Relaxed crystal structures

PdCrTiO6 (P42nm), relaxed in r2SCAN:
{"group": "P4_2nm", "cell": {"a": 4.521, "c": 8.943}, "sites": [["Pd", "2a", 0, 0, 0], ["Cr", "2a", 0, 0, 0.3352], ["Ti", "2a", 0, 0, 0.6657], ["O", "4c", 0.1907, 0.1907, 0.4996], ["O", "4c", 0.1942, 0.1942, 0.1744], ["O", "4c", 0.2047, 0.2047, 0.829]]}

Tb7Cu3Te12 (P1), relaxed in r2SCAN:
{"group": "P1", "cell": {"a": 7.528, "b": 7.527, "c": 14.249, "alpha": 94.98, "beta": 95.06, "gamma": 119.98}, "sites": [["Tb", "1a", 0, 0, 0], ["Tb", "1a", 0.0852, 0.7554, 0.2527], ["Tb", "1a", 0.1707, 0.5093, 0.5097], ["Tb", "1a", 0.3296, 0.6726, 0.9994], ["Tb", "1a", 0.5032, 0.1702, 0.5095], ["Tb", "1a", 0.6722, 0.3452, 0.0001], ["Tb", "1a", 0.8425, 0.8478, 0.5092], ["Cu", "1a", 0.2271, 0.2317, 0.6836], ["Cu", "1a", 0.5634, 0.903, 0.6838], ["Cu", "1a", 0.6154, 0.6186, 0.8363], ["Te", "1a", 0.044, 0.3814, 0.1289], ["Te", "1a", 0.1323, 0.1345, 0.382], ["Te", "1a", 0.2119, 0.8826, 0.6407], ["Te", "1a", 0.2893, 0.2946, 0.8731], ["Te", "1a", 0.3778, 0.0491, 0.129], ["Te", "1a", 0.4611, 0.7978, 0.3821], ["Te", "1a", 0.5526, 0.5526, 0.6398], ["Te", "1a", 0.626, 0.9672, 0.8732], ["Te", "1a", 0.7093, 0.7157, 0.1294], ["Te", "1a", 0.7966, 0.4691, 0.3829], ["Te", "1a", 0.8818, 0.2228, 0.6397], ["Te", "1a", 0.9607, 0.63, 0.8718]]}

Tb7Cu3Te12 (P31m), relaxed in r2SCAN:
{"group": "P31m", "cell": {"a": 7.552, "c": 14.203}, "sites": [["Tb", "1a", 0, 0, 0], ["Tb", "1a", 0, 0, 0.2644], ["Tb", "1a", 0, 0, 0.5361], ["Tb", "2b", "1/3", "2/3", 0.0162], ["Tb", "2b", "1/3", "2/3", 0.5233], ["Cu", "3c", 0.3297, 0, 0.7088], ["Te", "3c", 0.3268, 0, 0.4035], ["Te", "3c", 0.3427, 0, 0.8905], ["Te", "3c", 0.6624, 0, 0.659], ["Te", "3c", 0.6743, 0, 0.1407]]}
